Relaxed surfaces of ScN2Ti (P4/nmm)

Miller indices refer to the conventional cell with roughly a = 3.1 Å, c = 8.7 Å. A slab's termination, or an adsorbate's site, needn't be the most stable one. Unless it was free, the lattice is the bulk crystal's, which may come from another functional.

A (110) slab (16 N, 8 Sc and 8 Ti atoms), relaxed in r2SCAN:
32
Lattice="4.3626 0 0 0 8.7175 0 0 0 21.4439" pbc="T T F"
Sc 0 1.163 7.423
N 2.181 1.201 7.403
N 0 7.517 7.403
Sc 2.181 7.555 7.423
N 0 3.346 7.525
N 2.181 5.372 7.525
Ti 2.181 3.321 7.68
Ti 0 5.397 7.68
N 0 1.132 9.583
Sc 2.181 1.098 9.618
N 2.181 3.296 9.624
N 0 5.421 9.624
Sc 0 7.619 9.618
N 2.181 7.586 9.583
Ti 0 3.289 9.706
Ti 2.181 5.428 9.706
Ti 2.181 3.289 11.738
Ti 0 5.428 11.738
Sc 0 1.098 11.826
N 0 3.296 11.82
N 2.181 5.421 11.82
Sc 2.181 7.619 11.826
N 2.181 1.132 11.861
N 0 7.586 11.861
Ti 0 3.321 13.764
Ti 2.181 5.397 13.764
N 2.181 3.346 13.919
N 0 5.372 13.919
N 0 1.201 14.041
Sc 2.181 1.163 14.021
N 2.181 7.517 14.041
Sc 0 7.555 14.021

A (110) slab with H added as an adsorbate (1 H, 32 N, 16 Sc and 16 Ti atoms), relaxed in r2SCAN with the first 32 atoms held:
65
Lattice="-8.7252 0 0 -4.3626 -8.7175 0 0 0 21.4439" pbc="T T F"
Sc -8.725 -7.555 6.173
Sc -4.363 -7.555 6.173
N -10.907 -7.517 6.153
N -6.544 -7.517 6.153
N -8.725 -1.201 6.153
Sc -6.544 -1.163 6.173
N -4.363 -1.201 6.153
Sc -2.181 -1.163 6.173
N -8.725 -5.372 6.275
N -4.363 -5.372 6.275
N -6.544 -3.346 6.275
N -2.181 -3.346 6.275
Ti -10.907 -5.397 6.43
Ti -6.544 -5.397 6.43
Ti -8.725 -3.321 6.43
Ti -4.363 -3.321 6.43
N -8.725 -7.586 8.333
N -4.363 -7.586 8.333
N -6.544 -1.132 8.333
N -2.181 -1.132 8.333
Sc -10.907 -7.619 8.368
Sc -6.544 -7.619 8.368
N -10.907 -5.421 8.374
N -6.544 -5.421 8.374
N -8.725 -3.296 8.374
N -4.363 -3.296 8.374
Sc -8.725 -1.098 8.368
Sc -4.363 -1.098 8.368
Ti -8.725 -5.428 8.456
Ti -4.363 -5.428 8.456
Ti -6.544 -3.289 8.456
Ti -2.181 -3.289 8.456
Ti -10.961 -5.429 10.501
Ti -6.489 -5.429 10.501
Ti -8.725 -3.292 10.486
Ti -4.363 -3.314 10.497
N -10.908 -7.581 10.616
Sc -8.725 -7.612 10.58
N -6.543 -7.581 10.616
Sc -4.363 -7.594 10.598
N -8.725 -5.413 10.574
N -4.363 -5.413 10.566
N -6.544 -3.301 10.577
N -2.181 -3.301 10.577
N -8.725 -1.143 10.608
Sc -6.542 -1.096 10.579
N -4.363 -1.125 10.612
Sc -2.183 -1.096 10.579
Ti -8.725 -5.396 12.509
Ti -6.54 -3.32 12.52
Ti -2.186 -3.32 12.52
N -4.363 -3.334 12.643
N -10.892 -5.368 12.653
N -6.558 -5.368 12.653
Ti -4.363 -5.395 12.745
N -8.725 -3.35 12.664
Sc -10.911 -7.556 12.791
Sc -6.539 -7.556 12.791
N -4.363 -7.563 12.771
N -8.725 -7.506 12.791
Sc -8.725 -1.155 12.772
N -6.541 -1.208 12.787
Sc -4.363 -1.161 12.771
N -2.184 -1.208 12.787
H -4.363 -5.366 14.512

A (110) slab with H added as an adsorbate (1 H, 32 N, 16 Sc and 16 Ti atoms), relaxed in r2SCAN with the first 32 atoms held:
65
Lattice="-8.7252 0 0 -4.3626 -8.7175 0 0 0 21.4439" pbc="T T F"
Sc -8.725 -7.555 6.173
Sc -4.363 -7.555 6.173
N -10.907 -7.517 6.153
N -6.544 -7.517 6.153
N -8.725 -1.201 6.153
Sc -6.544 -1.163 6.173
N -4.363 -1.201 6.153
Sc -2.181 -1.163 6.173
N -8.725 -5.372 6.275
N -4.363 -5.372 6.275
N -6.544 -3.346 6.275
N -2.181 -3.346 6.275
Ti -10.907 -5.397 6.43
Ti -6.544 -5.397 6.43
Ti -8.725 -3.321 6.43
Ti -4.363 -3.321 6.43
N -8.725 -7.586 8.333
N -4.363 -7.586 8.333
N -6.544 -1.132 8.333
N -2.181 -1.132 8.333
Sc -10.907 -7.619 8.368
Sc -6.544 -7.619 8.368
N -10.907 -5.421 8.374
N -6.544 -5.421 8.374
N -8.725 -3.296 8.374
N -4.363 -3.296 8.374
Sc -8.725 -1.098 8.368
Sc -4.363 -1.098 8.368
Ti -8.725 -5.428 8.456
Ti -4.363 -5.428 8.456
Ti -6.544 -3.289 8.456
Ti -2.181 -3.289 8.456
Ti -10.903 -5.44 10.498
Ti -6.56 -5.433 10.48
Ti -8.728 -3.278 10.498
Ti -4.347 -3.284 10.48
N -10.913 -7.583 10.619
Sc -8.748 -7.627 10.597
N -6.556 -7.581 10.606
Sc -4.353 -7.63 10.587
N -8.733 -5.423 10.582
N -4.365 -5.415 10.561
N -6.541 -3.303 10.561
N -2.173 -3.294 10.582
N -8.718 -1.134 10.619
Sc -6.553 -1.088 10.587
N -4.35 -1.137 10.606
Sc -2.159 -1.09 10.597
Ti -8.747 -5.409 12.527
Ti -4.369 -5.411 12.5
Ti -6.538 -3.306 12.5
Ti -2.159 -3.308 12.527
N -4.418 -7.421 12.699
N -10.909 -5.377 12.678
N -6.555 -5.371 12.652
N -8.722 -3.341 12.678
N -4.352 -3.347 12.652
N -6.489 -1.297 12.699
N -8.748 -7.508 12.806
Sc -6.555 -7.538 12.768
Sc -4.351 -1.179 12.768
N -2.159 -1.21 12.806
Sc -10.961 -7.602 12.941
Sc -8.671 -1.115 12.941
H -7.635 0 14.45
